Relaxed crystal structures

K3NO4 (Pnma), relaxed in HSE06:
{"group": "Pnma", "cell": {"a": 10.841, "b": 7.995, "c": 5.763}, "sites": [["K", "4c", 0.0662, 0.25, 0.1233], ["K", "8d", 0.1445, 0.0105, 0.672], ["N", "4c", 0.3845, 0.25, 0.7918], ["O", "4c", 0.2734, 0.25, 0.9068], ["O", "4c", 0.4783, 0.25, 0.9532], ["O", "8d", 0.1065, 0.6088, 0.1572]]}
